Relaxed surfaces of Sr2ErRuO6 (P21/c)

Miller indices refer to the conventional cell with roughly a = 5.8 Å, b = 5.8 Å, c = 9.9 Å, beta = 125.1°. A slab's termination, or an adsorbate's site, needn't be the most stable one. Unless it was free, the lattice is the bulk crystal's, which may come from another functional.

A (001) slab (4 Er, 24 O, 4 Ru and 8 Sr atoms), relaxed in r2SCAN with the first 17 atoms held:
40
Lattice="5.7484 0 0 0 5.7736 0 0 0 30.0575" pbc="T T F"
Sr 0.09 2.709 11.896
Sr 2.888 5.596 11.884
O 5.407 0.086 12.013
O 1.599 1.173 13.633
O 1.214 4.218 13.624
Ru 0.062 0 13.924
Er 2.937 2.887 13.924
O 4.659 1.556 14.224
O 4.274 4.601 14.214
O 0.466 5.687 15.834
Sr 2.985 0.178 15.963
Sr 0.035 3.065 15.951
O 2.554 2.8 16.08
O 4.494 1.714 17.7
O 4.109 4.442 17.69
Er 0.083 0 17.99
Ru 2.957 2.887 17.99
O 0.431 5.59 7.702
O 2.614 2.792 7.906
Sr 2.803 0.211 7.987
Sr 0.157 3.131 7.991
O 4.518 1.787 9.579
O 4.019 4.504 9.582
Er 0.024 0.025 9.811
Ru 2.935 2.904 9.814
O 1.811 1.294 10.075
O 1.334 4.015 10.087
O 3.288 2.972 11.755
O 1.81 1.33 18.288
O 1.425 4.056 18.286
O 3.327 2.938 19.95
Sr 0.126 2.801 20.149
Sr 2.913 5.648 20.116
O 5.462 5.758 20.086
O 1.485 1.285 21.732
O 1.429 4.351 21.76
Ru 0.053 5.728 21.894
Er 2.993 2.833 22.057
O 4.563 1.345 22.192
O 4.503 4.406 22.205

A (11-1) slab (6 Er, 36 O, 6 Ru and 12 Sr atoms), relaxed in r2SCAN with the first 20 atoms held:
60
Lattice="8.134 0 0 0.0294 8.1472 0 0 0 26.0766" pbc="T T F"
O 3.814 0.219 11.807
Sr 2.071 2.091 11.774
O 7.884 3.749 11.804
Sr 2.099 6.219 11.828
O 0.338 0.235 12.048
O 4.408 3.765 12.045
Sr 6.153 5.913 12.024
Sr 6.151 1.893 12.079
O 6.295 7.877 13.623
O 2.213 3.681 13.745
O 3.832 5.936 13.683
O 0.356 6.177 13.7
Er 0.059 4.02 13.963
Ru 4.126 4.02 13.963
Ru 0.073 8.094 13.963
Er 4.141 8.094 13.963
O 7.896 1.863 14.226
O 4.42 2.104 14.243
O 6.038 4.359 14.181
O 1.956 0.163 14.303
O 3.699 4.185 7.724
O 7.763 7.963 7.745
Sr 2.056 2.34 7.929
O 0.321 4.266 7.942
Sr 2.124 6.005 7.981
O 4.373 7.913 7.956
Sr 6.086 1.681 8.065
Sr 6.199 6.073 8.103
O 6.271 3.765 9.506
O 3.778 1.875 9.623
O 0.347 2.119 9.653
O 2.207 7.751 9.689
Er 4.145 4.026 9.843
Er 0.068 8.109 9.848
Ru 0.029 4.032 9.851
Ru 4.115 8.104 9.865
O 6 0.304 10.114
O 1.959 4.293 10.149
O 7.865 5.949 10.096
O 4.435 6.185 10.107
O 3.855 4.26 15.932
O 7.942 7.813 15.927
Sr 2.11 6.172 15.983
Sr 2.102 2.068 16.055
O 0.366 4.278 16.067
O 4.437 7.809 16.052
Sr 6.164 1.908 16.178
Sr 6.189 5.979 16.226
O 4.072 1.857 17.719
O 0.104 2.092 17.719
O 6.282 3.953 17.74
O 2.241 8.061 17.695
Ru 0.103 4.03 17.878
Ru 4.175 8.069 17.857
Er 4.1 4.028 18.04
Er 0.088 8.075 18.031
O 6.011 0.041 18.162
O 1.94 3.994 18.243
O 8.127 5.899 18.154
O 4.181 6.201 18.152
